Relaxed structures from a DFT study of interstitial N at the (103)[010] symmetric tilt grain boundary in C11b MoSi2

They can include metastable forms and reference structures, such as a clean host or a free molecule. Learned potentials proposed many of the starting structures, and made any amorphous part.

A slab (Mo60NSi120), relaxed in r2SCAN with the first 15 atoms held:
181
Lattice="8.0044 6.1925 0 -8.0044 6.1925 0 0 0 35.27" pbc="T T F"
Si -2.403 2.334 18.648
Si 0.799 2.334 18.648
Mo -4.004 4.343 18.646
Mo -0.802 4.343 18.646
Mo 2.4 4.343 18.646
Mo 5.601 4.343 18.646
Si -5.604 6.364 18.648
Si -2.403 6.364 18.648
Si 0.799 6.364 18.648
Si 4 6.364 18.648
Si 7.202 6.364 18.648
Si -4.004 8.526 18.648
Si -0.802 8.526 18.648
Si 2.4 8.526 18.648
Mo 0.799 10.535 18.646
Si -2.4 3.866 6.497
Si 0.802 3.866 6.497
Si 4.004 3.866 6.497
Si -0.799 10.059 6.497
Si 2.403 10.059 6.497
Mo -0.796 1.834 6.613
Si -7.203 6.068 6.578
Si -4.002 6.068 6.578
Si -0.8 6.068 6.578
Si 2.402 6.068 6.578
Si 5.604 6.068 6.578
Mo -5.599 8.027 6.613
Mo -2.397 8.027 6.613
Mo 0.805 8.027 6.613
Mo 4.007 8.027 6.613
Si -2.399 2.27 8.514
Si 0.802 2.27 8.514
Mo -4.003 4.355 8.53
Mo -0.801 4.355 8.53
Mo 2.401 4.355 8.53
Mo 5.603 4.355 8.53
Si -5.602 6.412 8.54
Si -2.4 6.412 8.541
Si 0.802 6.412 8.541
Si 4.003 6.412 8.54
Si 7.205 6.412 8.541
Si -4 8.463 8.514
Si -0.798 8.463 8.514
Si 2.403 8.463 8.514
Mo 0.8 10.548 8.53
Si -5.602 4.767 10.541
Si -2.401 4.767 10.541
Si 0.801 4.767 10.541
Si 4.003 4.767 10.541
Si -0.8 10.96 10.541
Mo 0.801 0.631 10.582
Si -0.8 2.688 10.563
Si 2.402 2.688 10.563
Mo -4.002 6.823 10.582
Mo -0.8 6.823 10.582
Mo 2.402 6.823 10.582
Mo 5.604 6.823 10.582
Si -2.401 8.881 10.563
Si 0.801 8.881 10.563
Si 4.003 8.881 10.563
Si -0.8 1.047 12.569
Mo -2.401 3.104 12.588
Mo 0.801 3.104 12.588
Mo 4.003 3.104 12.588
Si -4.002 5.16 12.593
Si -0.8 5.16 12.593
Si 2.402 5.16 12.593
Si 5.603 5.16 12.593
Si -5.602 7.24 12.569
Si -2.401 7.24 12.569
Si 0.801 7.24 12.569
Si 4.003 7.24 12.569
Mo -0.8 9.296 12.588
Mo 2.402 9.296 12.588
Si 0.801 11.352 12.593
Si 0.8 1.442 14.615
Si -4.002 3.527 14.589
Si -0.8 3.527 14.589
Si 2.402 3.527 14.589
Mo -5.603 5.583 14.613
Mo -2.401 5.583 14.613
Mo 0.801 5.583 14.613
Mo 4.003 5.583 14.613
Mo 7.204 5.583 14.613
Si -4.002 7.634 14.615
Si -0.8 7.634 14.615
Si 2.401 7.634 14.615
Si 5.603 7.634 14.615
Si -2.401 9.719 14.589
Si 0.801 9.719 14.589
Mo -0.799 1.863 16.63
Mo 2.403 1.863 16.63
Si -2.402 3.918 16.625
Si 0.8 3.918 16.625
Si 4.002 3.918 16.625
Si -7.204 5.997 16.627
Si -4.002 5.997 16.627
Si -0.8 5.996 16.626
Si 2.401 5.997 16.626
Si 5.603 5.997 16.627
Mo -2.4 8.055 16.63
Mo 0.802 8.055 16.629
Mo 4.003 8.055 16.63
Si -0.8 10.11 16.625
Si 2.401 10.111 16.625
Mo -0.805 1.862 20.663
Mo 2.397 1.863 20.664
Si -2.405 3.919 20.668
Si 0.797 3.92 20.666
Si 3.999 3.92 20.666
Si -7.207 5.998 20.666
Si -4.005 5.997 20.667
Si -0.804 5.998 20.666
Si 2.398 5.999 20.667
Si 5.6 5.999 20.667
Mo -2.406 8.055 20.664
Mo 0.795 8.055 20.663
Mo 3.998 8.055 20.666
Si -0.803 10.113 20.666
Si 2.398 10.112 20.668
Si 0.798 1.442 22.68
Si -4.005 3.522 22.708
Si -0.803 3.524 22.703
Si 2.397 3.526 22.699
Mo -5.608 5.582 22.685
Mo -2.403 5.582 22.684
Mo 0.797 5.584 22.685
Mo 3.999 5.585 22.687
Mo 7.201 5.584 22.685
Si -4.005 7.632 22.68
Si -0.805 7.634 22.68
Si 2.398 7.634 22.682
Si 5.6 7.634 22.682
Si -2.404 9.718 22.699
Si 0.796 9.716 22.703
Si -0.796 1.059 24.726
Mo -2.401 3.101 24.698
Mo 0.802 3.109 24.691
Mo 3.999 3.117 24.695
Si -4.006 5.161 24.702
Si -0.802 5.163 24.705
Si 2.392 5.169 24.697
Si 5.606 5.169 24.697
Si -5.605 7.242 24.725
Si -2.406 7.242 24.726
Si 3.999 7.246 24.736
Si 0.789 7.252 24.726
Mo -0.809 9.301 24.692
Mo 2.394 9.293 24.698
Si 0.796 11.356 24.706
Mo 0.798 0.632 26.739
Si -0.781 2.69 26.736
Si 2.413 2.683 26.73
Si 4 4.764 26.711
Mo -4.005 6.822 26.72
Mo -0.804 6.824 26.739
Si -2.419 8.875 26.732
Si 0.775 8.882 26.737
Si 3.998 8.916 26.726
Si -5.614 4.745 26.764
Si -2.396 4.745 26.764
Si 0.806 4.744 26.759
Mo 2.401 6.826 26.767
Mo 5.599 6.827 26.768
Si -0.812 10.936 26.759
Si 0.827 2.337 28.735
Si -2.357 2.397 28.713
Mo -4.005 4.335 28.658
Mo -0.77 4.3 28.659
Mo 2.492 4.345 28.685
Mo 5.508 4.342 28.685
Si 4 6.725 28.729
Si -4.008 8.407 28.705
Si -0.836 8.529 28.735
Si 2.351 8.587 28.716
Mo 0.765 10.492 28.659
Si 0.743 6.327 28.792
Si 7.259 6.325 28.791
Si -5.641 6.353 28.793
Si -2.369 6.353 28.793
N 3.999 5.295 29.687

A slab (Mo60NSi120), relaxed in r2SCAN with the first 15 atoms held:
181
Lattice="8.0044 6.1925 0 -8.0044 6.1925 0 0 0 35.27" pbc="T T F"
Si -2.403 2.334 18.648
Si 0.799 2.334 18.648
Mo -4.004 4.343 18.646
Mo -0.802 4.343 18.646
Mo 2.4 4.343 18.646
Mo 5.601 4.343 18.646
Si -5.604 6.364 18.648
Si -2.403 6.364 18.648
Si 0.799 6.364 18.648
Si 4 6.364 18.648
Si 7.202 6.364 18.648
Si -4.004 8.526 18.648
Si -0.802 8.526 18.648
Si 2.4 8.526 18.648
Mo 0.799 10.535 18.646
N 4.004 5.53 5.649
Si -2.436 3.85 6.499
Si 0.822 3.874 6.468
Si 4.005 3.903 6.517
Si 2.42 5.998 6.505
Si 5.586 5.999 6.507
Si -4.002 6.059 6.544
Si 2.437 10.042 6.499
Si -0.82 10.066 6.468
Mo -0.821 1.828 6.602
Si -7.222 6.088 6.583
Si -0.783 6.087 6.582
Mo -5.593 8.048 6.608
Mo -2.41 8.048 6.607
Mo 0.823 8.019 6.601
Mo 4.002 7.991 6.629
Si -2.408 2.266 8.514
Si 0.801 2.277 8.504
Mo -4.002 4.358 8.532
Mo -0.794 4.356 8.506
Si -5.595 6.415 8.527
Si -2.408 6.415 8.527
Si 0.812 6.421 8.545
Si 7.194 6.422 8.546
Si -4.001 8.47 8.539
Si -0.799 8.47 8.504
Si 2.408 8.459 8.514
Mo 0.795 10.549 8.506
Mo 2.394 4.355 8.556
Mo 5.613 4.355 8.556
Si 4.003 6.403 8.563
Si -5.605 4.769 10.536
Si -2.398 4.769 10.537
Si 0.797 4.767 10.539
Si 4.003 4.765 10.547
Si -0.796 10.959 10.539
Mo 0.801 0.629 10.577
Si -0.8 2.689 10.559
Si 2.4 2.689 10.566
Mo -4.001 6.82 10.582
Mo -0.799 6.821 10.576
Mo 2.399 6.827 10.587
Mo 5.606 6.827 10.587
Si -2.399 8.881 10.566
Si 0.801 8.882 10.559
Si 4.003 8.884 10.565
Si -0.797 1.048 12.569
Mo -2.4 3.105 12.586
Mo 0.799 3.104 12.586
Mo 4.003 3.105 12.595
Si -4.002 5.16 12.591
Si -0.8 5.162 12.591
Si 2.402 5.161 12.595
Si 5.603 5.161 12.595
Si -5.602 7.241 12.568
Si -2.401 7.241 12.568
Si 0.798 7.241 12.569
Si 4.003 7.241 12.572
Mo -0.798 9.296 12.586
Mo 2.401 9.298 12.586
Si 0.801 11.354 12.591
Si 0.801 1.442 14.616
Si -4.002 3.528 14.588
Si -0.8 3.528 14.589
Si 2.401 3.527 14.589
Mo -5.603 5.584 14.612
Mo -2.401 5.584 14.612
Mo 0.8 5.584 14.612
Mo 4.003 5.585 14.614
Mo 7.205 5.584 14.613
Si -4.002 7.635 14.616
Si -0.801 7.635 14.616
Si 2.401 7.635 14.615
Si 5.604 7.635 14.615
Si -2.4 9.719 14.589
Si 0.801 9.72 14.589
Mo -0.799 1.863 16.629
Mo 2.403 1.863 16.63
Si -2.401 3.919 16.625
Si 0.8 3.919 16.626
Si 4.002 3.919 16.626
Si -7.203 5.997 16.627
Si -4.002 5.997 16.627
Si -0.801 5.997 16.627
Si 2.401 5.997 16.627
Si 5.604 5.997 16.627
Mo -2.4 8.056 16.63
Mo 0.802 8.055 16.629
Mo 4.004 8.056 16.63
Si -0.8 10.111 16.626
Si 2.401 10.111 16.625
Mo -0.805 1.863 20.661
Mo 2.396 1.863 20.661
Si -2.405 3.92 20.669
Si 0.797 3.92 20.669
Si 3.999 3.92 20.669
Si -7.207 5.998 20.668
Si -4.005 5.998 20.669
Si -0.804 5.998 20.669
Si 2.398 5.998 20.669
Si 5.6 5.998 20.669
Mo -2.406 8.055 20.662
Mo 0.796 8.055 20.661
Mo 3.997 8.055 20.662
Si -0.804 10.112 20.669
Si 2.398 10.113 20.669
Si 0.797 1.442 22.682
Si -4.006 3.525 22.705
Si -0.804 3.525 22.705
Si 2.398 3.525 22.705
Mo -5.607 5.585 22.684
Mo -2.405 5.585 22.684
Mo 0.797 5.585 22.684
Mo 3.999 5.585 22.684
Mo 7.2 5.585 22.684
Si -4.006 7.635 22.682
Si -0.804 7.635 22.682
Si 2.398 7.635 22.682
Si 5.6 7.635 22.682
Si -2.405 9.717 22.705
Si 0.797 9.718 22.705
Si -0.804 1.055 24.732
Mo -2.405 3.11 24.691
Mo 0.797 3.11 24.691
Mo 3.999 3.11 24.691
Si -4.006 5.169 24.706
Si -0.804 5.169 24.706
Si 2.398 5.169 24.706
Si 5.6 5.169 24.706
Si -5.606 7.247 24.732
Si -2.405 7.247 24.732
Si 0.797 7.247 24.732
Si 3.999 7.247 24.732
Mo -0.804 9.303 24.691
Mo 2.398 9.303 24.691
Si 0.797 11.361 24.706
Mo 0.796 0.642 26.742
Si -0.803 2.7 26.732
Si 2.398 2.7 26.732
Mo -4.006 6.835 26.742
Mo -0.805 6.835 26.742
Mo 2.397 6.835 26.742
Mo 5.599 6.835 26.742
Si -2.404 8.893 26.732
Si 0.798 8.893 26.732
Si 3.999 8.893 26.732
Si -5.605 4.75 26.758
Si -2.403 4.75 26.759
Si 0.798 4.75 26.758
Si 4 4.75 26.759
Si -0.802 10.943 26.759
Si -2.404 2.355 28.694
Si 0.797 2.355 28.694
Mo -4.002 4.315 28.659
Mo -0.8 4.315 28.659
Mo 2.402 4.315 28.659
Si -4.005 8.547 28.694
Si -0.804 8.547 28.694
Si 2.398 8.547 28.694
Mo -2.401 10.507 28.659
Mo 0.801 10.507 28.659
Si -5.606 6.347 28.776
Si -2.404 6.347 28.776
Si 0.798 6.347 28.776
Si 3.999 6.347 28.776
Si 7.202 6.347 28.776

A slab (Mo60NSi120), relaxed in r2SCAN with the first 15 atoms held:
181
Lattice="8.0044 6.1925 0 -8.0044 6.1925 0 0 0 35.27" pbc="T T F"
Si -2.403 2.334 18.648
Si 0.799 2.334 18.648
Mo -4.004 4.343 18.646
Mo -0.802 4.343 18.646
Mo 2.4 4.343 18.646
Mo 5.601 4.343 18.646
Si -5.604 6.364 18.648
Si -2.403 6.364 18.648
Si 0.799 6.364 18.648
Si 4 6.364 18.648
Si 7.202 6.364 18.648
Si -4.004 8.526 18.648
Si -0.802 8.526 18.648
Si 2.4 8.526 18.648
Mo 0.799 10.535 18.646
Si -2.4 3.867 6.497
Si 0.802 3.867 6.497
Si 4.003 3.867 6.497
Si -0.799 10.06 6.497
Si 2.402 10.06 6.497
Mo -0.796 1.835 6.613
Si -7.204 6.069 6.578
Si -4.002 6.069 6.578
Si -0.8 6.069 6.579
Si 2.402 6.069 6.578
Si 5.603 6.069 6.579
Mo -5.599 8.027 6.613
Mo -2.397 8.027 6.613
Mo 0.805 8.027 6.613
Mo 4.006 8.027 6.613
Si -2.4 2.271 8.514
Si 0.802 2.271 8.514
Mo -4.003 4.356 8.529
Mo -0.801 4.356 8.529
Mo 2.401 4.356 8.529
Mo 5.602 4.356 8.529
Si -5.602 6.413 8.541
Si -2.4 6.413 8.541
Si 0.801 6.413 8.541
Si 4.003 6.413 8.541
Si 7.205 6.413 8.541
Si -4.001 8.464 8.514
Si -0.799 8.464 8.514
Si 2.403 8.464 8.514
Mo 0.8 10.548 8.529
Si -5.603 4.768 10.541
Si -2.401 4.768 10.541
Si 0.801 4.768 10.541
Si 4.003 4.768 10.541
Si -0.8 10.961 10.541
Mo 0.801 0.632 10.582
Si -0.8 2.689 10.564
Si 2.402 2.689 10.564
Mo -4.002 6.824 10.582
Mo -0.8 6.824 10.582
Mo 2.402 6.824 10.582
Mo 5.603 6.824 10.582
Si -2.401 8.882 10.564
Si 0.801 8.882 10.564
Si 4.002 8.882 10.564
Si -0.8 1.048 12.57
Mo -2.401 3.105 12.588
Mo 0.801 3.104 12.588
Mo 4.002 3.104 12.588
Si -4.002 5.161 12.593
Si -0.8 5.161 12.593
Si 2.401 5.161 12.593
Si 5.603 5.161 12.593
Si -5.603 7.24 12.57
Si -2.401 7.24 12.57
Si 0.801 7.24 12.57
Si 4.003 7.24 12.57
Mo -0.8 9.297 12.588
Mo 2.401 9.297 12.588
Si 0.801 11.353 12.593
Si 0.8 1.442 14.616
Si -4.002 3.528 14.59
Si -0.8 3.527 14.59
Si 2.401 3.527 14.59
Mo -5.603 5.584 14.612
Mo -2.401 5.584 14.612
Mo 0.8 5.584 14.613
Mo 4.002 5.584 14.612
Mo 7.204 5.584 14.613
Si -4.002 7.635 14.616
Si -0.801 7.635 14.616
Si 2.401 7.635 14.616
Si 5.603 7.635 14.616
Si -2.401 9.72 14.59
Si 0.801 9.72 14.59
Mo -0.8 1.863 16.629
Mo 2.402 1.863 16.629
Si -2.402 3.919 16.627
Si 0.8 3.919 16.627
Si 4.002 3.919 16.627
Si -7.204 5.997 16.628
Si -4.002 5.997 16.628
Si -0.801 5.997 16.628
Si 2.401 5.997 16.628
Si 5.603 5.997 16.628
Mo -2.401 8.056 16.63
Mo 0.801 8.056 16.629
Mo 4.003 8.056 16.63
Si -0.801 10.112 16.627
Si 2.401 10.112 16.627
Mo -0.805 1.863 20.66
Mo 2.397 1.863 20.66
Si -2.406 3.92 20.669
Si 0.797 3.919 20.669
Si 4.001 3.92 20.669
Si -7.207 5.997 20.67
Si -4.006 5.997 20.669
Si -0.804 5.998 20.668
Si 2.399 5.998 20.668
Si 5.601 5.997 20.669
Mo -2.406 8.055 20.661
Mo 0.796 8.055 20.661
Mo 3.998 8.055 20.661
Si -0.804 10.112 20.67
Si 2.399 10.112 20.671
Si 0.797 1.438 22.685
Si -4.005 3.525 22.709
Si -0.805 3.525 22.703
Si 2.399 3.525 22.702
Mo -5.605 5.585 22.684
Mo -2.406 5.585 22.681
Mo 0.797 5.585 22.679
Mo 4.001 5.585 22.681
Mo 7.2 5.585 22.684
Si -4.009 7.636 22.683
Si -0.805 7.637 22.681
Si 2.4 7.637 22.681
Si 5.604 7.636 22.683
Si -2.405 9.717 22.709
Si 0.797 9.717 22.709
Si -0.807 1.05 24.739
Mo -2.398 3.109 24.694
Mo 0.797 3.117 24.691
Mo 3.993 3.109 24.694
Si -4.008 5.167 24.711
Si -0.806 5.168 24.698
Si 2.401 5.167 24.698
Si 5.602 5.167 24.711
Si -5.602 7.243 24.738
Si -2.406 7.253 24.726
Si 0.797 7.253 24.719
Si 4.001 7.253 24.726
Mo -0.806 9.3 24.694
Mo 2.401 9.3 24.694
Si 0.798 11.355 24.712
Mo 0.798 0.633 26.723
Si -0.76 2.69 26.748
Si 2.355 2.69 26.748
Si -2.407 4.757 26.748
Si 0.797 4.772 26.715
Si 4.001 4.756 26.748
Mo -3.997 6.839 26.747
Mo -0.802 6.83 26.728
Mo 2.397 6.83 26.728
Mo 5.593 6.839 26.749
Si -2.415 8.895 26.738
Si 4.009 8.895 26.738
Si -5.612 4.754 26.774
Si 0.798 8.896 26.758
Si -0.797 10.946 26.774
Si -2.337 2.391 28.691
Mo -3.962 4.336 28.655
Mo -0.679 4.34 28.693
Mo 2.275 4.34 28.692
Mo 5.558 4.335 28.655
Si 0.799 6.512 28.717
Si -0.885 8.536 28.723
Si 2.481 8.535 28.724
Si -4.071 8.582 28.691
Mo 0.798 10.496 28.676
Si -5.497 6.334 28.831
Si 7.094 6.333 28.832
Si -2.331 6.352 28.813
Si 3.926 6.351 28.813
Si 0.796 1.743 29.013
N 0.799 3.341 29.641

A slab (Mo60NSi120), relaxed in r2SCAN with the first 15 atoms held:
181
Lattice="8.0044 6.1925 0 -8.0044 6.1925 0 0 0 35.27" pbc="T T F"
Si -2.403 2.334 18.648
Si 0.799 2.334 18.648
Mo -4.004 4.343 18.646
Mo -0.802 4.343 18.646
Mo 2.4 4.343 18.646
Mo 5.601 4.343 18.646
Si -5.604 6.364 18.648
Si -2.403 6.364 18.648
Si 0.799 6.364 18.648
Si 4 6.364 18.648
Si 7.202 6.364 18.648
Si -4.004 8.526 18.648
Si -0.802 8.526 18.648
Si 2.4 8.526 18.648
Mo 0.799 10.535 18.646
Si 0.547 3.892 6.302
Si 4.26 3.895 6.301
N 2.404 4.37 6.317
Si -0.751 5.999 6.443
Si 5.557 6 6.442
Si -2.352 3.868 6.484
Si 2.402 6.171 6.545
Si -0.847 10.059 6.484
Si 2.404 10.08 6.486
Mo -0.792 1.823 6.59
Si -7.12 6.107 6.601
Si -4.085 6.106 6.598
Mo -2.407 8.017 6.59
Mo 0.773 8.034 6.613
Mo 4.034 8.035 6.613
Mo 2.405 1.929 6.69
Si -2.397 2.269 8.512
Si 0.759 2.287 8.527
Mo -0.807 4.345 8.531
Mo 5.614 4.344 8.532
Mo -4.004 4.359 8.525
Si -2.379 6.39 8.514
Si 0.787 6.405 8.524
Si 4.019 6.405 8.525
Si 7.184 6.39 8.515
Si -3.957 8.48 8.528
Si -0.802 8.46 8.512
Si 2.403 8.467 8.507
Mo 0.805 10.552 8.524
Mo 2.403 4.353 8.56
Si -5.6 6.442 8.577
Si -5.601 4.765 10.537
Si -2.403 4.772 10.54
Si 0.803 4.761 10.534
Si 4.002 4.761 10.534
Si -0.795 10.964 10.54
Mo 0.8 0.637 10.582
Si -0.805 2.693 10.566
Si 2.403 2.698 10.582
Mo -3.999 6.83 10.582
Mo -0.799 6.823 10.579
Mo 2.403 6.814 10.578
Mo 5.605 6.823 10.578
Si -2.394 8.886 10.566
Si 0.804 8.877 10.558
Si 4.002 8.877 10.558
Si -0.805 1.049 12.571
Mo -2.402 3.104 12.587
Mo 0.796 3.104 12.596
Mo 4.009 3.103 12.596
Si -4.001 5.161 12.591
Si -0.799 5.159 12.59
Si 2.403 5.159 12.593
Si 5.604 5.159 12.59
Si -5.602 7.241 12.571
Si -2.394 7.242 12.571
Si 0.804 7.238 12.565
Si 4.002 7.238 12.565
Mo -0.797 9.297 12.588
Mo 2.403 9.296 12.586
Si 0.802 11.354 12.591
Si 0.801 1.442 14.616
Si -4.002 3.527 14.588
Si -0.801 3.526 14.59
Si 2.402 3.526 14.59
Mo -5.602 5.583 14.613
Mo -2.401 5.583 14.612
Mo 0.801 5.583 14.614
Mo 4.003 5.583 14.614
Mo 7.205 5.583 14.612
Si -4.001 7.635 14.616
Si -0.798 7.634 14.615
Si 2.402 7.634 14.614
Si 5.602 7.634 14.615
Si -2.399 9.719 14.59
Si 0.802 9.719 14.588
Mo -0.8 1.862 16.63
Mo 2.403 1.862 16.633
Si -2.402 3.918 16.625
Si 0.8 3.918 16.626
Si 4.003 3.918 16.626
Si -7.204 5.997 16.627
Si -4.001 5.996 16.627
Si -0.8 5.996 16.627
Si 2.402 5.996 16.626
Si 5.604 5.996 16.627
Mo -2.398 8.055 16.63
Mo 0.803 8.055 16.631
Mo 4.004 8.055 16.63
Si -0.8 10.111 16.625
Si 2.402 10.111 16.625
Mo -0.805 1.863 20.661
Mo 2.396 1.863 20.662
Si -2.405 3.921 20.668
Si 0.797 3.921 20.668
Si 3.999 3.921 20.668
Si -7.207 5.998 20.668
Si -4.006 5.998 20.668
Si -0.804 5.998 20.668
Si 2.398 5.998 20.668
Si 5.6 5.998 20.668
Mo -2.407 8.055 20.661
Mo 0.795 8.055 20.662
Mo 3.997 8.055 20.662
Si -0.804 10.113 20.668
Si 2.398 10.113 20.668
Si 0.797 1.443 22.682
Si -4.006 3.526 22.705
Si -0.804 3.526 22.704
Si 2.398 3.526 22.705
Mo -5.607 5.585 22.684
Mo -2.405 5.585 22.683
Mo 0.797 5.585 22.684
Mo 3.999 5.585 22.684
Mo 7.2 5.585 22.683
Si -4.006 7.636 22.682
Si -0.804 7.636 22.682
Si 2.398 7.636 22.682
Si 5.599 7.636 22.682
Si -2.405 9.718 22.704
Si 0.797 9.718 22.704
Si -0.804 1.056 24.731
Mo -2.405 3.111 24.691
Mo 0.797 3.111 24.691
Mo 3.999 3.111 24.691
Si -4.006 5.17 24.706
Si -0.804 5.17 24.706
Si 2.398 5.17 24.706
Si 5.6 5.17 24.706
Si -5.607 7.248 24.732
Si -2.405 7.248 24.732
Si 0.797 7.248 24.731
Si 3.999 7.248 24.732
Mo -0.804 9.303 24.691
Mo 2.398 9.304 24.691
Si 0.797 11.362 24.706
Mo 0.796 0.643 26.742
Si -0.803 2.701 26.732
Si 2.398 2.701 26.732
Mo -4.007 6.836 26.742
Mo -0.805 6.836 26.742
Mo 2.397 6.836 26.742
Mo 5.599 6.836 26.742
Si -2.404 8.894 26.732
Si 0.798 8.893 26.732
Si 3.999 8.894 26.732
Si -5.605 4.751 26.758
Si -2.403 4.751 26.758
Si 0.798 4.751 26.758
Si 4 4.751 26.758
Si -0.802 10.944 26.758
Si -2.405 2.356 28.693
Si 0.797 2.356 28.694
Mo -4.002 4.316 28.659
Mo -0.8 4.316 28.659
Mo 2.402 4.316 28.659
Si -4.005 8.549 28.693
Si -0.804 8.548 28.694
Si 2.398 8.548 28.694
Mo -2.401 10.508 28.659
Mo 0.801 10.508 28.659
Si -5.606 6.348 28.776
Si -2.403 6.348 28.776
Si 0.798 6.348 28.776
Si 3.999 6.348 28.776
Si 7.202 6.348 28.776

A slab (Mo60NSi120), relaxed in r2SCAN with the first 15 atoms held:
181
Lattice="8.0044 6.1925 0 -8.0044 6.1925 0 0 0 35.27" pbc="T T F"
Si -2.403 2.334 18.648
Si 0.799 2.334 18.648
Mo -4.004 4.343 18.646
Mo -0.802 4.343 18.646
Mo 2.4 4.343 18.646
Mo 5.601 4.343 18.646
Si -5.604 6.364 18.648
Si -2.403 6.364 18.648
Si 0.799 6.364 18.648
Si 4 6.364 18.648
Si 7.202 6.364 18.648
Si -4.004 8.526 18.648
Si -0.802 8.526 18.648
Si 2.4 8.526 18.648
Mo 0.799 10.535 18.646
Si -2.405 3.867 6.497
Si 0.797 3.867 6.497
Si 3.999 3.867 6.497
Si -0.804 10.06 6.497
Si 2.398 10.06 6.497
Mo -0.801 1.835 6.613
Si -7.208 6.069 6.578
Si -4.007 6.069 6.578
Si -0.805 6.069 6.578
Si 2.397 6.069 6.578
Si 5.599 6.069 6.578
Mo -5.604 8.027 6.613
Mo -2.402 8.027 6.613
Mo 0.8 8.027 6.613
Mo 4.002 8.027 6.613
Si -2.404 2.271 8.514
Si 0.797 2.271 8.514
Mo -4.008 4.356 8.529
Mo -0.806 4.356 8.529
Mo 2.396 4.356 8.529
Mo 5.598 4.356 8.529
Si -5.607 6.413 8.541
Si -2.405 6.413 8.541
Si 0.797 6.413 8.541
Si 3.998 6.413 8.541
Si 7.2 6.413 8.541
Si -4.005 8.464 8.514
Si -0.804 8.464 8.514
Si 2.398 8.464 8.514
Mo 0.795 10.549 8.529
Si -5.607 4.768 10.541
Si -2.406 4.768 10.541
Si 0.796 4.768 10.541
Si 3.998 4.768 10.541
Si -0.805 10.961 10.541
Mo 0.796 0.632 10.582
Si -0.805 2.689 10.564
Si 2.397 2.689 10.564
Mo -4.007 6.824 10.582
Mo -0.805 6.824 10.582
Mo 2.397 6.824 10.582
Mo 5.599 6.824 10.582
Si -2.406 8.882 10.564
Si 0.796 8.882 10.564
Si 3.998 8.882 10.564
Si -0.805 1.048 12.57
Mo -2.406 3.105 12.587
Mo 0.796 3.105 12.588
Mo 3.998 3.104 12.587
Si -4.007 5.161 12.593
Si -0.805 5.161 12.593
Si 2.397 5.161 12.593
Si 5.599 5.161 12.593
Si -5.607 7.24 12.569
Si -2.406 7.24 12.569
Si 0.796 7.24 12.569
Si 3.998 7.24 12.569
Mo -0.805 9.297 12.587
Mo 2.397 9.297 12.587
Si 0.796 11.353 12.593
Si 0.796 1.443 14.616
Si -4.007 3.527 14.59
Si -0.805 3.527 14.59
Si 2.397 3.527 14.59
Mo -5.608 5.584 14.612
Mo -2.406 5.584 14.612
Mo 0.796 5.584 14.612
Mo 3.998 5.584 14.612
Mo 7.199 5.584 14.612
Si -4.007 7.635 14.616
Si -0.805 7.635 14.616
Si 2.397 7.635 14.616
Si 5.599 7.635 14.616
Si -2.406 9.72 14.59
Si 0.796 9.72 14.59
Mo -0.807 1.863 16.63
Mo 2.395 1.863 16.629
Si -2.406 3.919 16.627
Si 0.796 3.919 16.627
Si 3.998 3.919 16.627
Si -7.208 5.997 16.628
Si -4.006 5.997 16.628
Si -0.805 5.997 16.628
Si 2.397 5.997 16.628
Si 5.599 5.997 16.628
Mo -2.408 8.056 16.629
Mo 0.794 8.056 16.629
Mo 3.995 8.056 16.629
Si -0.805 10.112 16.627
Si 2.397 10.112 16.626
Mo -0.797 1.863 20.661
Mo 2.404 1.863 20.66
Si -2.4 3.92 20.67
Si 0.8 3.92 20.669
Si 4.003 3.919 20.669
Si -7.202 5.997 20.669
Si -4.001 5.997 20.671
Si -0.8 5.997 20.669
Si 2.402 5.998 20.668
Si 5.605 5.998 20.668
Mo -2.399 8.055 20.66
Mo 0.803 8.055 20.661
Mo 4.005 8.056 20.661
Si -0.798 10.113 20.669
Si 2.402 10.112 20.671
Si 0.806 1.444 22.683
Si -4.001 3.525 22.709
Si -0.798 3.525 22.709
Si 2.402 3.525 22.703
Mo -5.603 5.585 22.684
Mo -2.399 5.585 22.684
Mo 0.8 5.585 22.681
Mo 4.004 5.586 22.679
Mo 7.207 5.585 22.681
Si -4.001 7.63 22.685
Si -0.803 7.636 22.683
Si 2.401 7.637 22.681
Si 5.606 7.637 22.681
Si -2.399 9.718 22.703
Si 0.801 9.717 22.71
Si -0.797 1.061 24.726
Mo -2.397 3.108 24.694
Mo 0.809 3.109 24.695
Mo 4.003 3.117 24.691
Si -4.001 5.163 24.713
Si -0.801 5.167 24.711
Si 2.4 5.168 24.698
Si 5.608 5.168 24.698
Si -5.605 7.243 24.739
Si -2.396 7.243 24.738
Si 0.8 7.253 24.726
Si 4.004 7.253 24.719
Mo -0.806 9.302 24.695
Mo 2.4 9.301 24.694
Si 0.804 11.36 24.711
Mo 0.795 0.647 26.749
Si -0.789 2.703 26.738
Si 2.446 2.69 26.748
Si 0.8 4.757 26.748
Si 4.004 4.772 26.715
Mo -4 6.825 26.723
Mo -0.791 6.839 26.748
Mo 2.404 6.83 26.729
Mo 5.604 6.831 26.728
Si -2.443 8.883 26.749
Si 0.791 8.896 26.738
Si -0.797 10.949 26.749
Si -5.595 4.753 26.774
Si -2.406 4.754 26.774
Si 4.005 8.897 26.758
Si -2.317 2.342 28.724
Si 0.868 2.391 28.692
Mo -4 4.303 28.677
Mo -0.756 4.336 28.655
Mo 2.527 4.34 28.693
Mo 5.481 4.34 28.692
Si 4.005 6.511 28.717
Si 2.322 8.536 28.722
Si -0.864 8.582 28.692
Mo 0.76 10.528 28.655
Si -5.709 6.333 28.832
Si -2.291 6.335 28.832
Si 0.875 6.352 28.814
Si 7.132 6.351 28.813
Si -4.002 7.935 29.014
N 4.005 3.341 29.641
